Relaxed point defects in SiC (R3m)

Each is one defect in a periodic cell, named by the atoms that it adds and removes. Nearby atoms may have rearranged, and its site needn't be the most stable one. Unless it was free, the lattice is the bulk crystal's, which may come from another functional.

Al in place of one Si atom (AlC72Si71, charge +1), loosely relaxed in r2SCAN:
144
Lattice="-4.6186 -7.9996 0 4.6186 -7.9996 0 1.5395 0.8888 20.1373" pbc="T T T"
C 1.533 -13.331 1.875
C -0.006 -10.662 1.871
C 3.074 -10.662 1.872
C -1.549 -7.993 1.874
C 1.533 -7.994 1.871
C 4.614 -7.994 1.874
C -0.007 -5.328 1.868
C 3.073 -5.329 1.868
C 1.533 -2.661 1.867
Si -0.01 -12.439 2.5
Si -1.549 -9.773 2.499
Si 1.531 -9.772 2.5
Si -3.088 -7.106 2.507
Si -0.009 -7.106 2.5
Si 3.07 -7.106 2.501
Si -1.548 -4.44 2.502
Si 1.531 -4.439 2.498
Si -0.008 -1.773 2.501
C -0.019 -12.441 4.39
C -1.558 -9.774 4.389
C 1.521 -9.773 4.391
C -3.097 -7.107 4.395
C -0.018 -7.107 4.39
C 3.061 -7.107 4.391
C -1.557 -4.441 4.391
C 1.522 -4.44 4.388
C -0.018 -1.774 4.391
Si 1.524 -13.327 5.014
Si -0.015 -10.662 5.013
Si 3.064 -10.661 5.014
Si -1.554 -7.996 5.013
Si 1.525 -7.995 5.014
Si 4.604 -7.995 5.016
Si -0.014 -5.329 5.012
Si 3.064 -5.328 5.014
Si 1.525 -2.662 5.012
C 1.524 -13.33 6.897
C -0.016 -10.665 6.898
C 3.064 -10.665 6.899
C -1.554 -8 6.896
C 1.524 -7.998 6.899
C 4.603 -7.998 6.9
C -0.015 -5.331 6.896
C 3.064 -5.331 6.899
C 1.525 -2.665 6.898
Si -0.012 -14.218 7.524
Si -1.552 -11.552 7.526
Si 1.526 -11.552 7.524
Si -3.09 -8.887 7.523
Si -0.012 -8.887 7.525
Si 3.067 -8.886 7.527
Si -1.551 -6.221 7.517
Si 1.528 -6.219 7.524
Si -0.011 -3.553 7.523
C -0.01 -14.22 9.41
C -1.55 -11.555 9.413
C 1.529 -11.554 9.409
C -3.088 -8.889 9.409
C -0.009 -8.889 9.41
C 3.07 -8.888 9.412
C -1.547 -6.222 9.396
C 1.531 -6.221 9.409
C -0.008 -3.556 9.408
Si -0.007 -12.442 10.038
Si -1.546 -9.776 10.038
Si 1.533 -9.776 10.04
Si -3.083 -7.108 10.025
Si -0.01 -7.107 10.031
Si 3.072 -7.109 10.039
Si -1.546 -4.446 10.027
Si 1.531 -4.443 10.039
Si -0.007 -1.777 10.036
C -0.001 -12.439 11.926
C -1.539 -9.776 11.926
C 1.54 -9.774 11.925
C -3.067 -7.102 11.908
C -0.004 -7.104 11.909
C 3.079 -7.106 11.924
C -1.537 -4.451 11.906
C 1.539 -4.442 11.927
C 0.003 -1.777 11.923
Si 1.54 -13.325 12.549
Si 4.624 -7.991 12.547
Si 0.004 -10.661 12.556
Si 3.077 -10.672 12.554
Si -1.536 -7.995 12.552
Si 1.531 -7.992 12.559
Si -0.003 -5.331 12.556
Si 3.08 -5.331 12.555
Si 1.539 -2.663 12.558
C 1.559 -13.323 14.439
C 0.014 -10.656 14.443
C 3.105 -10.741 14.406
C -1.519 -7.989 14.44
C 1.492 -7.951 14.41
C 4.722 -7.946 14.401
C 0.017 -5.327 14.442
C 3.09 -5.323 14.443
C 1.554 -2.66 14.444
Si 1.55 -11.536 15.088
Si 0.019 -8.873 15.08
Al 3.075 -8.879 15.098
Si -1.525 -6.214 15.086
Si 1.539 -6.227 15.077
Si 4.617 -6.211 15.092
Si 0.002 -3.557 15.08
Si 3.09 -3.547 15.083
Si 1.555 -0.882 15.086
C 1.564 -11.543 16.974
C 0.026 -8.876 16.973
C -1.517 -6.212 16.974
C 1.559 -6.213 16.973
C 4.641 -6.212 16.977
C 0.022 -3.547 16.973
C 3.103 -3.544 16.972
C 1.563 -0.878 16.975
C 3.101 -8.88 17.053
Si 1.567 -13.321 17.612
Si 0.026 -10.652 17.607
Si 3.111 -10.647 17.623
Si -1.513 -7.988 17.608
Si 1.575 -7.99 17.621
Si 4.638 -7.995 17.621
Si 0.025 -5.322 17.609
Si 3.099 -5.322 17.605
Si 1.562 -2.656 17.605
C 1.547 -13.327 19.494
C 0.007 -10.659 19.49
C 3.086 -10.669 19.506
C -1.533 -7.992 19.492
C 1.538 -7.988 19.506
C 4.632 -7.99 19.503
C 0.005 -5.328 19.494
C 3.086 -5.326 19.489
C 1.546 -2.66 19.489
Si 0.005 -12.436 20.121
Si -1.533 -9.77 20.12
Si 1.546 -9.769 20.125
Si -3.07 -7.103 20.13
Si 0.004 -7.103 20.129
Si 3.084 -7.103 20.125
Si -1.532 -4.439 20.131
Si 1.545 -4.437 20.121
Si 0.007 -1.771 20.126

Al in place of one Si atom (AlC152Si151, charge -1), relaxed in r2SCAN:
304
Lattice="-10.7767 -7.9996 0 1.5395 -13.3327 0 -3.0791 -1.7777 20.1373" pbc="T T T"
C -7.696 -18.665 1.862
C -9.238 -15.998 1.862
C -6.161 -15.997 1.868
C -3.077 -15.998 1.867
C -7.698 -13.332 1.863
C -4.617 -13.335 1.863
C -1.536 -13.333 1.863
C -9.233 -10.665 1.863
C -6.156 -10.669 1.863
C -3.077 -10.67 1.863
C 0.002 -10.667 1.862
C -10.772 -7.998 1.863
C -7.694 -8 1.863
C -4.617 -8.005 1.868
C -1.539 -8.001 1.863
C -6.157 -5.334 1.866
C -3.077 -5.334 1.867
C 0.001 -5.332 1.863
C -1.533 -2.664 1.868
Si -9.236 -17.777 2.493
Si -6.157 -17.777 2.495
Si -7.699 -15.11 2.496
Si -4.618 -15.113 2.496
Si -1.537 -15.111 2.495
Si -9.237 -12.444 2.494
Si -6.157 -12.446 2.494
Si -3.077 -12.447 2.494
Si 0.003 -12.445 2.494
Si -10.773 -9.776 2.496
Si -7.695 -9.777 2.494
Si -4.617 -9.781 2.496
Si -1.539 -9.779 2.493
Si -9.233 -7.11 2.494
Si -6.155 -7.111 2.496
Si -3.079 -7.112 2.495
Si -0.001 -7.11 2.494
Si -4.617 -4.445 2.494
Si -1.539 -4.443 2.495
C -9.237 -17.777 4.387
C -6.158 -17.777 4.389
C -7.699 -15.111 4.389
C -4.619 -15.111 4.39
C -1.538 -15.111 4.389
C -9.237 -12.444 4.388
C -6.158 -12.446 4.389
C -3.078 -12.446 4.389
C 0.002 -12.445 4.388
C -10.774 -9.777 4.389
C -7.696 -9.778 4.388
C -4.618 -9.78 4.39
C -1.539 -9.779 4.388
C -9.235 -7.111 4.388
C -6.157 -7.112 4.389
C -3.079 -7.113 4.389
C -0.001 -7.111 4.388
C -4.618 -4.445 4.388
C -1.539 -4.444 4.389
Si -7.697 -18.666 5.014
Si -9.238 -15.999 5.014
Si -6.159 -16 5.015
Si -3.078 -16 5.014
Si -10.776 -13.333 5.014
Si -7.698 -13.333 5.014
Si -4.618 -13.334 5.015
Si -1.538 -13.333 5.015
Si -9.235 -10.666 5.014
Si -6.157 -10.668 5.015
Si -3.078 -10.668 5.015
Si 0.001 -10.667 5.014
Si -10.774 -7.999 5.015
Si -7.696 -8 5.015
Si -4.618 -8.001 5.015
Si -1.54 -8.001 5.014
Si -6.157 -5.333 5.014
Si -3.079 -5.334 5.013
Si -1.537 -2.666 5.014
C -7.696 -18.666 6.9
C -9.237 -16 6.9
C -6.157 -16 6.901
C -3.078 -15.999 6.9
C -10.776 -13.333 6.901
C -7.696 -13.334 6.9
C -4.617 -13.333 6.902
C -1.539 -13.333 6.902
C -9.236 -10.667 6.9
C -6.157 -10.667 6.901
C -3.078 -10.667 6.902
C 0 -10.667 6.9
C -10.775 -8 6.901
C -7.697 -8 6.901
C -4.618 -8 6.901
C -1.539 -8 6.899
C -6.158 -5.334 6.9
C -3.078 -5.333 6.899
C -1.538 -2.666 6.9
Si -9.235 -19.554 7.53
Si -10.777 -16.888 7.528
Si -7.696 -16.889 7.53
Si -4.617 -16.889 7.53
Si -9.236 -14.222 7.529
Si -6.157 -14.223 7.53
Si -3.078 -14.222 7.53
Si 0.002 -14.221 7.529
Si -10.775 -11.555 7.529
Si -7.696 -11.557 7.528
Si -4.617 -11.555 7.53
Si -1.538 -11.555 7.53
Si -9.235 -8.888 7.53
Si -6.157 -8.889 7.53
Si -3.078 -8.888 7.53
Si -7.696 -6.222 7.532
Si -4.618 -6.221 7.53
Si -1.539 -6.222 7.529
Si -3.077 -3.555 7.528
C -9.236 -19.554 9.414
C -10.778 -16.887 9.411
C -7.696 -16.888 9.414
C -4.616 -16.888 9.414
C -9.235 -14.223 9.415
C -6.156 -14.223 9.415
C -3.077 -14.221 9.416
C 0.002 -14.221 9.415
C -10.774 -11.555 9.415
C -7.696 -11.559 9.411
C -4.617 -11.555 9.416
C -1.538 -11.555 9.416
C -9.236 -8.889 9.414
C -6.157 -8.889 9.414
C -3.078 -8.888 9.415
C -7.696 -6.222 9.417
C -4.617 -6.222 9.414
C -1.538 -6.222 9.415
C -3.074 -3.554 9.411
Si -10.773 -20.442 10.046
Si -9.238 -17.775 10.041
Si -10.775 -15.11 10.043
Si -7.695 -15.112 10.045
Si -4.616 -15.112 10.046
Si -1.536 -15.11 10.043
Si -9.234 -12.445 10.043
Si -6.156 -12.445 10.044
Si -3.077 -12.444 10.045
Si -10.773 -9.776 10.045
Si -7.696 -9.781 10.041
Si -4.618 -9.776 10.046
Si -1.538 -9.776 10.043
Si -6.157 -7.11 10.05
Si -3.078 -7.11 10.045
Si -4.613 -4.442 10.041
Si -1.536 -4.443 10.043
Si -6.155 -17.778 10.05
Si -9.234 -7.11 10.05
C -10.773 -20.441 11.931
C -9.243 -17.771 11.917
C -6.155 -17.778 11.932
C -10.777 -15.109 11.928
C -7.694 -15.111 11.93
C -4.614 -15.111 11.931
C -1.533 -15.107 11.929
C -9.233 -12.447 11.928
C -6.153 -12.448 11.929
C -3.076 -12.443 11.931
C -10.773 -9.776 11.93
C -7.695 -9.787 11.917
C -4.617 -9.777 11.931
C -1.541 -9.776 11.929
C -9.234 -7.11 11.932
C -6.157 -7.11 11.932
C -3.077 -7.11 11.93
C -4.607 -4.439 11.917
C -1.534 -4.442 11.928
Si -10.775 -18.662 12.558
Si -7.704 -18.659 12.57
Si -9.236 -15.998 12.557
Si -6.154 -16.004 12.562
Si -3.071 -15.999 12.558
Si -10.773 -13.332 12.557
Si -7.693 -13.335 12.558
Si -4.614 -13.335 12.559
Si -1.534 -13.33 12.559
Si -12.311 -10.664 12.558
Si -9.233 -10.668 12.557
Si -6.157 -10.669 12.558
Si -3.079 -10.664 12.559
Si -10.769 -7.996 12.562
Si -7.695 -8.011 12.57
Si -4.621 -7.996 12.562
Si -1.538 -7.998 12.558
Si -6.144 -5.327 12.57
Si -3.074 -5.33 12.557
C -10.791 -18.663 14.444
C -7.765 -18.624 14.417
C -9.242 -15.986 14.444
C -6.153 -16.001 14.446
C -3.064 -15.984 14.444
C -10.773 -13.332 14.444
C -7.692 -13.336 14.444
C -4.612 -13.336 14.445
C -1.534 -13.327 14.445
C -12.31 -10.662 14.444
C -9.241 -10.68 14.443
C -6.148 -10.682 14.444
C -3.081 -10.665 14.445
C -7.695 -8.081 14.417
C -10.772 -7.996 14.446
C -4.619 -7.998 14.446
C -1.54 -7.998 14.444
C -6.082 -5.291 14.417
C -3.059 -5.331 14.443
Si -9.232 -19.538 15.067
Si -10.776 -16.885 15.074
Si -7.705 -16.896 15.067
Si -4.601 -16.896 15.067
Si -12.31 -14.22 15.075
Si -9.235 -14.219 15.075
Si -6.153 -14.228 15.076
Si -3.07 -14.219 15.076
Si -10.774 -11.557 15.074
Si -7.694 -11.558 15.074
Si -4.616 -11.56 15.076
Si -1.54 -11.55 15.076
Si -12.307 -8.882 15.076
Si -9.22 -8.893 15.067
Si -6.169 -8.894 15.067
Si -3.083 -8.885 15.076
Al -7.693 -6.221 15.08
Si -4.616 -6.207 15.067
Si -3.072 -3.553 15.074
C -9.233 -19.551 16.969
C -10.774 -16.886 16.97
C -7.695 -16.889 16.969
C -4.611 -16.889 16.969
C -12.312 -14.221 16.971
C -9.233 -14.221 16.971
C -6.153 -14.223 16.971
C -3.073 -14.22 16.972
C -10.773 -11.555 16.97
C -7.694 -11.556 16.97
C -4.616 -11.556 16.972
C -1.537 -11.553 16.972
C -12.311 -8.886 16.971
C -9.232 -8.888 16.969
C -6.157 -8.89 16.969
C -3.078 -8.887 16.971
C -4.615 -6.22 16.969
C -3.073 -3.554 16.97
C -7.693 -6.221 17.06
Si -10.77 -18.666 17.593
Si -7.682 -18.672 17.603
Si -12.314 -16 17.593
Si -9.23 -16.002 17.592
Si -6.153 -16.006 17.59
Si -3.077 -16.002 17.594
Si -10.773 -13.333 17.594
Si -7.693 -13.333 17.593
Si -4.615 -13.334 17.594
Si -1.534 -13.331 17.594
Si -12.313 -10.664 17.593
Si -9.233 -10.662 17.592
Si -6.157 -10.663 17.593
Si -3.078 -10.665 17.594
Si -10.767 -7.995 17.59
Si -7.695 -7.986 17.602
Si -4.622 -7.997 17.59
Si -6.166 -5.339 17.603
Si -3.08 -5.334 17.593
C -12.312 -21.331 19.485
C -10.777 -18.663 19.486
C -7.703 -18.66 19.499
C -12.316 -15.997 19.484
C -9.237 -15.998 19.485
C -6.155 -16.001 19.484
C -3.073 -15.998 19.486
C -10.774 -13.333 19.485
C -7.695 -13.335 19.484
C -4.615 -13.334 19.485
C -12.311 -10.665 19.484
C -9.234 -10.669 19.485
C -6.156 -10.67 19.486
C -3.078 -10.665 19.485
C -10.773 -7.998 19.484
C -7.695 -8.01 19.498
C -4.618 -7.999 19.484
C -6.146 -5.328 19.499
C -3.074 -5.331 19.485
Si -10.772 -20.442 20.109
Si -12.316 -17.776 20.11
Si -9.237 -17.776 20.116
Si -6.156 -17.78 20.113
Si -10.776 -15.111 20.11
Si -7.695 -15.114 20.11
Si -4.616 -15.113 20.11
Si -12.313 -12.443 20.11
Si -9.234 -12.445 20.11
Si -6.156 -12.446 20.11
Si -3.077 -12.444 20.11
Si -10.771 -9.775 20.109
Si -7.695 -9.779 20.116
Si -4.62 -9.776 20.109
Si -9.233 -7.109 20.113
Si -6.158 -7.109 20.113
Si -3.08 -7.109 20.11
Si -4.614 -4.443 20.116
Si -3.074 -1.777 20.11

Mg in place of one Si atom (C72MgSi71, charge +1, atomic moments summing to 0.6 μB), loosely relaxed in r2SCAN:
144
Lattice="-4.6186 -7.9996 0 4.6186 -7.9996 0 1.5395 0.8888 20.1373" pbc="T T T"
Si -4.589 -7.99 0.007
Si 1.527 -7.981 -0.001
Si -1.523 -2.69 0.004
C 1.541 -13.333 1.869
C 0 -10.664 1.863
C 3.081 -10.672 1.891
C -1.54 -7.996 1.868
C 1.535 -7.994 1.889
C 4.624 -7.996 1.893
C 0 -5.332 1.865
C 3.079 -5.331 1.863
C 1.54 -2.665 1.865
Si -0.005 -12.443 2.5
Si -1.544 -9.776 2.502
Si 1.532 -9.779 2.508
Si -3.077 -7.106 2.511
Si -0.012 -7.104 2.509
Si 3.075 -7.104 2.509
Si -1.543 -4.452 2.51
Si 1.535 -4.443 2.502
Si 0 -1.78 2.511
C -0.015 -12.443 4.387
C -1.555 -9.777 4.388
C 1.524 -9.777 4.394
C -3.094 -7.11 4.395
C -0.017 -7.11 4.394
C 3.064 -7.109 4.395
C -1.555 -4.446 4.394
C 1.524 -4.444 4.39
C -0.014 -1.778 4.396
Si 1.527 -13.331 5.019
Si -0.013 -10.667 5.016
Si 3.067 -10.667 5.019
Si -1.551 -8.001 5.019
Si 1.528 -7.999 5.018
Si 4.608 -7.999 5.02
Si -0.011 -5.332 5.019
Si 3.068 -5.33 5.017
Si 1.53 -2.667 5.018
C 1.528 -13.332 6.9
C -0.012 -10.666 6.898
C 3.068 -10.666 6.9
C -1.55 -8.001 6.9
C 1.529 -7.999 6.9
C 4.607 -7.999 6.902
C -0.01 -5.333 6.902
C 3.068 -5.332 6.9
C 1.529 -2.667 6.901
Si -0.008 -14.221 7.526
Si -1.546 -11.554 7.526
Si 1.531 -11.554 7.525
Si -3.087 -8.889 7.525
Si -0.007 -8.889 7.525
Si 3.071 -8.889 7.526
Si -1.548 -6.222 7.524
Si 1.533 -6.222 7.526
Si -0.008 -3.554 7.525
C -0.007 -14.221 9.412
C -1.547 -11.555 9.412
C 1.533 -11.555 9.41
C -3.085 -8.889 9.412
C -0.007 -8.888 9.41
C 3.073 -8.888 9.412
C -1.548 -6.223 9.409
C 1.534 -6.222 9.412
C -0.006 -3.554 9.411
Si -0.003 -12.442 10.033
Si -1.542 -9.777 10.034
Si 1.536 -9.777 10.032
Si -3.085 -7.112 10.033
Si -0.004 -7.11 10.03
Si 3.077 -7.111 10.035
Si -1.542 -4.445 10.028
Si 1.535 -4.444 10.033
Si -0.003 -1.776 10.034
C -0.003 -12.443 11.923
C -1.542 -9.777 11.924
C 1.537 -9.777 11.921
C -3.084 -7.112 11.925
C -0.006 -7.108 11.916
C 3.078 -7.11 11.926
C -1.541 -4.447 11.915
C 1.535 -4.444 11.919
C -0.002 -1.776 11.925
Si 1.542 -13.332 12.536
Si 0 -10.665 12.542
Si 3.081 -10.669 12.532
Si -1.539 -7.997 12.54
Si 1.536 -7.996 12.533
Si 0 -5.332 12.542
Si 3.076 -5.33 12.538
Si 1.541 -2.668 12.541
Si 4.617 -8 12.553
C 1.551 -13.332 14.423
C 0.002 -10.665 14.436
C 3.084 -10.68 14.418
C -1.535 -7.992 14.426
C 1.528 -7.99 14.418
C 0.002 -5.332 14.436
C 3.072 -5.327 14.422
C 1.541 -2.672 14.425
C 4.621 -8.001 14.473
Si 3.043 -8.905 15.041
Si 1.541 -11.556 15.053
Si -0.001 -8.886 15.058
Si -1.531 -6.221 15.064
Si 1.544 -6.218 15.057
Si 4.613 -6.187 15.057
Si 0.009 -3.555 15.06
Si 3.083 -3.553 15.066
Si 1.569 -0.908 15.074
C 1.546 -11.55 16.95
C 2.873 -9.009 16.891
C 4.635 -6.001 16.898
C 1.725 -0.979 16.911
C 0.012 -8.888 16.956
C -1.51 -6.215 16.964
C 1.561 -6.215 16.958
C 0.026 -3.55 16.961
C 3.096 -3.552 16.963
Si 1.585 -13.343 17.617
Si 0.006 -10.661 17.601
Si 3.121 -10.691 17.624
Si -1.524 -7.986 17.605
Si 1.531 -7.973 17.618
Mg 4.643 -7.993 17.572
Si 0.021 -5.326 17.598
Si 3.092 -5.306 17.603
Si 1.577 -2.66 17.597
C 1.556 -13.329 19.491
C 0.014 -10.663 19.482
C 3.093 -10.668 19.493
C -1.523 -7.996 19.488
C 1.547 -7.995 19.491
C 0.014 -5.33 19.484
C 3.091 -5.326 19.486
C 1.556 -2.667 19.485
C 4.631 -7.998 19.709
Si 0.008 -12.439 20.12
Si -1.53 -9.776 20.121
Si 1.545 -9.776 20.12
Si 0.005 -7.104 20.127
Si -1.526 -4.447 20.129
Si 1.546 -4.441 20.122

Mg in place of one Si atom (C152MgSi151, charge -2), relaxed in r2SCAN:
304
Lattice="-10.7767 -7.9996 0 1.5395 -13.3327 0 -3.0791 -1.7777 20.1373" pbc="T T T"
C -7.694 -18.665 1.86
C -9.237 -15.999 1.861
C -6.162 -15.996 1.872
C -3.076 -15.998 1.868
C -7.697 -13.333 1.861
C -4.616 -13.334 1.86
C -1.536 -13.334 1.86
C -9.233 -10.665 1.861
C -6.155 -10.668 1.862
C -3.076 -10.669 1.862
C 0.003 -10.667 1.86
C -10.773 -7.998 1.861
C -7.694 -8 1.86
C -4.616 -8.008 1.872
C -1.538 -8 1.86
C -6.156 -5.334 1.868
C -3.076 -5.334 1.868
C 0.002 -5.333 1.86
C -1.53 -2.663 1.872
Si -9.234 -17.777 2.489
Si -6.156 -17.776 2.493
Si -7.699 -15.11 2.495
Si -4.617 -15.111 2.493
Si -1.536 -15.112 2.493
Si -9.236 -12.444 2.489
Si -6.156 -12.446 2.49
Si -3.076 -12.446 2.49
Si 0.002 -12.445 2.489
Si -10.771 -9.776 2.494
Si -7.694 -9.778 2.49
Si -4.616 -9.782 2.495
Si -1.538 -9.778 2.489
Si -9.234 -7.11 2.489
Si -6.155 -7.112 2.493
Si -3.078 -7.112 2.492
Si 0.001 -7.111 2.489
Si -4.616 -4.445 2.493
Si -1.537 -4.444 2.493
C -9.235 -17.778 4.385
C -6.157 -17.777 4.388
C -7.698 -15.111 4.388
C -4.617 -15.11 4.388
C -1.536 -15.11 4.388
C -9.235 -12.444 4.385
C -6.156 -12.446 4.385
C -3.077 -12.445 4.386
C 0.002 -12.445 4.385
C -10.771 -9.776 4.387
C -7.694 -9.778 4.385
C -4.616 -9.781 4.389
C -1.538 -9.778 4.385
C -9.234 -7.111 4.385
C -6.156 -7.112 4.388
C -3.078 -7.111 4.386
C 0.001 -7.111 4.385
C -4.617 -4.444 4.388
C -1.536 -4.444 4.388
Si -7.695 -18.666 5.012
Si -9.237 -16 5.011
Si -6.157 -16 5.012
Si -3.077 -15.999 5.013
Si -10.775 -13.333 5.012
Si -7.696 -13.334 5.011
Si -4.616 -13.334 5.013
Si -1.537 -13.333 5.013
Si -9.233 -10.666 5.012
Si -6.155 -10.668 5.012
Si -3.076 -10.668 5.013
Si 0.002 -10.667 5.01
Si -10.773 -7.999 5.011
Si -7.695 -8 5.013
Si -4.616 -8.001 5.012
Si -1.539 -7.999 5.01
Si -6.156 -5.333 5.013
Si -3.077 -5.333 5.012
Si -1.535 -2.665 5.011
C -7.696 -18.666 6.897
C -9.237 -16.001 6.896
C -6.157 -16 6.897
C -3.076 -15.999 6.898
C -10.774 -13.333 6.898
C -7.696 -13.337 6.895
C -4.616 -13.333 6.899
C -1.536 -13.333 6.899
C -9.233 -10.667 6.896
C -6.156 -10.668 6.897
C -3.077 -10.667 6.899
C 0.001 -10.667 6.896
C -10.773 -7.999 6.896
C -7.695 -8 6.898
C -4.617 -8 6.897
C -1.541 -7.998 6.895
C -6.156 -5.333 6.898
C -3.077 -5.332 6.897
C -1.533 -2.664 6.896
Si -9.234 -19.555 7.53
Si -10.779 -16.887 7.525
Si -7.696 -16.889 7.53
Si -4.617 -16.888 7.53
Si -9.235 -14.224 7.529
Si -6.156 -14.224 7.53
Si -3.076 -14.222 7.53
Si 0.005 -14.22 7.529
Si -10.772 -11.554 7.529
Si -7.694 -11.56 7.525
Si -4.616 -11.555 7.531
Si -1.537 -11.555 7.53
Si -9.234 -8.888 7.53
Si -6.156 -8.889 7.53
Si -3.078 -8.888 7.529
Si -7.695 -6.222 7.532
Si -4.617 -6.222 7.53
Si -1.539 -6.221 7.529
Si -3.073 -3.552 7.525
C -9.234 -19.554 9.41
C -10.783 -16.885 9.402
C -7.696 -16.889 9.41
C -4.616 -16.888 9.41
C -9.236 -14.225 9.412
C -6.155 -14.225 9.413
C -3.076 -14.221 9.414
C 0.006 -14.219 9.413
C -10.77 -11.554 9.412
C -7.694 -11.564 9.403
C -4.616 -11.556 9.414
C -1.537 -11.555 9.414
C -9.233 -8.888 9.41
C -6.156 -8.889 9.41
C -3.08 -8.887 9.413
C -7.695 -6.222 9.413
C -4.617 -6.221 9.41
C -1.539 -6.219 9.412
C -3.069 -3.55 9.403
Si -10.77 -20.44 10.048
Si -9.243 -17.772 10.037
Si -10.778 -15.111 10.044
Si -7.695 -15.115 10.048
Si -4.615 -15.114 10.048
Si -1.532 -15.108 10.045
Si -9.232 -12.447 10.044
Si -6.155 -12.448 10.045
Si -3.076 -12.444 10.048
Si -10.769 -9.775 10.048
Si -7.694 -9.787 10.037
Si -4.619 -9.776 10.048
Si -1.54 -9.775 10.045
Si -3.08 -7.108 10.048
Si -4.608 -4.439 10.037
Si -1.534 -4.44 10.044
Si -6.155 -17.779 10.055
Si -9.232 -7.109 10.055
Si -6.157 -7.109 10.055
C -10.771 -20.439 11.93
C -9.251 -17.767 11.9
C -6.155 -17.779 11.93
C -10.78 -15.108 11.926
C -7.695 -15.114 11.93
C -4.613 -15.114 11.93
C -1.531 -15.105 11.927
C -6.152 -12.451 11.928
C -9.232 -12.45 11.927
C -3.075 -12.444 11.931
C -10.77 -9.776 11.93
C -7.694 -9.797 11.9
C -4.619 -9.777 11.93
C -1.544 -9.775 11.927
C -9.232 -7.109 11.93
C -6.156 -7.109 11.93
C -3.078 -7.108 11.93
C -4.598 -4.434 11.9
C -1.531 -4.44 11.926
Si -10.775 -18.658 12.56
Si -7.713 -18.654 12.579
Si -9.24 -16.001 12.56
Si -6.154 -16.01 12.566
Si -3.068 -16 12.56
Si -10.773 -13.332 12.559
Si -7.692 -13.338 12.56
Si -4.613 -13.339 12.562
Si -1.53 -13.328 12.561
Si -12.308 -10.661 12.56
Si -9.228 -10.67 12.56
Si -6.16 -10.671 12.56
Si -3.082 -10.664 12.561
Si -10.763 -7.993 12.566
Si -7.694 -8.021 12.579
Si -4.625 -7.994 12.566
Si -1.542 -7.997 12.56
Si -6.135 -5.321 12.579
Si -3.074 -5.326 12.56
C -10.808 -18.662 14.445
C -7.847 -18.576 14.384
C -9.251 -15.968 14.446
C -6.154 -16.003 14.447
C -3.055 -15.97 14.445
C -10.773 -13.332 14.444
C -7.689 -13.337 14.445
C -4.607 -13.342 14.446
C -1.53 -13.321 14.446
C -12.31 -10.659 14.445
C -9.252 -10.696 14.445
C -6.139 -10.697 14.445
C -3.088 -10.666 14.446
C -7.694 -8.176 14.384
C -10.769 -7.995 14.447
C -4.62 -7.997 14.447
C -1.543 -8 14.445
C -3.04 -5.332 14.445
C -6.001 -5.244 14.384
Si -9.233 -19.526 15.059
Si -10.776 -16.885 15.07
Si -7.716 -16.901 15.059
Si -4.591 -16.902 15.059
Si -12.304 -14.221 15.073
Si -9.237 -14.213 15.073
Si -6.151 -14.234 15.073
Si -3.062 -14.216 15.074
Si -10.778 -11.561 15.073
Si -7.694 -11.557 15.07
Si -4.617 -11.567 15.074
Si -1.546 -11.545 15.074
Si -12.302 -8.878 15.073
Si -9.21 -8.9 15.059
Si -6.179 -8.9 15.059
Si -3.089 -8.883 15.073
Mg -7.694 -6.221 15.081
Si -4.616 -6.195 15.059
Si -3.072 -3.553 15.07
C -9.233 -19.549 16.969
C -10.774 -16.886 16.97
C -7.697 -16.89 16.969
C -4.611 -16.89 16.969
C -12.311 -14.221 16.972
C -9.234 -14.219 16.972
C -6.153 -14.222 16.97
C -3.072 -14.22 16.972
C -10.775 -11.555 16.971
C -7.694 -11.556 16.97
C -4.616 -11.558 16.972
C -1.538 -11.552 16.972
C -12.312 -8.886 16.97
C -9.23 -8.889 16.969
C -6.158 -8.89 16.969
C -3.077 -8.888 16.97
C -4.615 -6.217 16.969
C -3.074 -3.554 16.97
C -7.694 -6.221 17.161
Si -10.766 -18.666 17.588
Si -7.674 -18.677 17.609
Si -12.314 -16 17.589
Si -9.228 -16.003 17.588
Si -6.155 -16.01 17.581
Si -3.08 -16.004 17.588
Si -10.773 -13.332 17.592
Si -7.693 -13.333 17.59
Si -4.615 -13.335 17.59
Si -1.534 -13.331 17.59
Si -12.313 -10.664 17.589
Si -9.232 -10.659 17.588
Si -6.157 -10.659 17.588
Si -3.078 -10.665 17.59
Si -10.764 -7.993 17.581
Si -7.694 -7.976 17.609
Si -4.625 -7.994 17.581
Si -6.174 -5.344 17.609
Si -3.082 -5.335 17.589
C -12.311 -21.33 19.484
C -10.777 -18.663 19.485
C -7.713 -18.654 19.514
C -12.315 -15.999 19.484
C -9.237 -15.997 19.485
C -6.155 -16.002 19.482
C -3.072 -15.998 19.485
C -10.774 -13.332 19.485
C -7.693 -13.334 19.484
C -4.614 -13.335 19.484
C -12.312 -10.664 19.484
C -9.234 -10.67 19.485
C -6.155 -10.67 19.485
C -3.078 -10.665 19.484
C -10.771 -7.998 19.482
C -7.694 -8.021 19.514
C -4.618 -7.998 19.482
C -6.136 -5.322 19.514
C -3.073 -5.331 19.486
Si -10.77 -20.442 20.104
Si -12.315 -17.777 20.106
Si -9.239 -17.774 20.118
Si -6.155 -17.782 20.11
Si -10.775 -15.111 20.106
Si -7.694 -15.114 20.104
Si -4.616 -15.115 20.104
Si -12.313 -12.443 20.106
Si -9.234 -12.445 20.106
Si -6.154 -12.445 20.106
Si -3.076 -12.444 20.105
Si -10.771 -9.774 20.104
Si -7.695 -9.783 20.119
Si -4.619 -9.775 20.104
Si -9.23 -7.108 20.11
Si -6.159 -7.108 20.11
Si -3.08 -7.11 20.104
Si -4.611 -4.441 20.119
Si -3.075 -1.776 20.105
